Relaxed crystal structures

Pa2Se (P4/nmm), relaxed in r2SCAN:
{"group": "P4/nmm", "origin": 2, "cell": {"a": 3.871, "c": 9.942}, "sites": [["Pa", "2c", 0.25, 0.25, 0.0776], ["Pa", "2c", 0.25, 0.25, 0.7054], ["Se", "2c", 0.25, 0.25, 0.3863]]}

Ta2Se (P4/mmm), relaxed in r2SCAN:
{"group": "P4/mmm", "cell": {"a": 3.371, "c": 20.81}, "sites": [["Ta", "1a", 0, 0, 0], ["Ta", "2h", 0.5, 0.5, 0.0749], ["Se", "2g", 0, 0, 0.1355], ["Se", "2h", 0.5, 0.5, 0.286], ["Ta", "2g", 0, 0, 0.3454], ["Ta", "2h", 0.5, 0.5, 0.4231], ["Ta", "1b", 0, 0, 0.5]]}

Nb2Se (P4/nmm), relaxed in r2SCAN:
{"group": "P4/nmm", "origin": 2, "cell": {"a": 3.397, "c": 10.194}, "sites": [["Nb", "2c", 0.25, 0.25, 0.0742], ["Nb", "2c", 0.25, 0.25, 0.7627], ["Se", "2c", 0.25, 0.25, 0.3522]]}

Ta2Se (C2/m), relaxed in r2SCAN:
{"group": "C2/m", "cell": {"a": 14.049, "b": 3.42, "c": 9.853, "beta": 102.09}, "sites": [["Ta", "4i", 0.9773, 0, 0.356], ["Ta", "4i", 0.4346, 0, 0.1196], ["Ta", "4i", 0.0994, 0, 0.1084], ["Ta", "4i", 0.7656, 0, 0.1196], ["Se", "4i", 0.6136, 0, 0.3211], ["Se", "4i", 0.332, 0, 0.3351]]}

Ta2Se (C2/m), relaxed in r2SCAN:
{"group": "C2/m", "cell": {"a": 13.994, "b": 3.401, "c": 10.215, "beta": 114.44}, "sites": [["Ta", "4i", 0.1783, 0, 0.3795], ["Ta", "4i", 0.6196, 0, 0.1288], ["Ta", "4i", 0.9469, 0, 0.1069], ["Ta", "4i", 0.2904, 0, 0.135], ["Se", "4i", 0.5146, 0, 0.3224], ["Se", "4i", 0.8154, 0, 0.3578]]}

Ta2Se (C2/m), relaxed in r2SCAN:
{"group": "C2/m", "cell": {"a": 14.067, "b": 3.41, "c": 9.252, "beta": 91.91}, "sites": [["Ta", "4i", 0.2798, 0, 0.3764], ["Ta", "4i", 0.7548, 0, 0.1237], ["Ta", "4i", 0.4145, 0, 0.0997], ["Ta", "4i", 0.0842, 0, 0.1437], ["Se", "4i", 0.9233, 0, 0.3162], ["Se", "4i", 0.6364, 0, 0.3625]]}
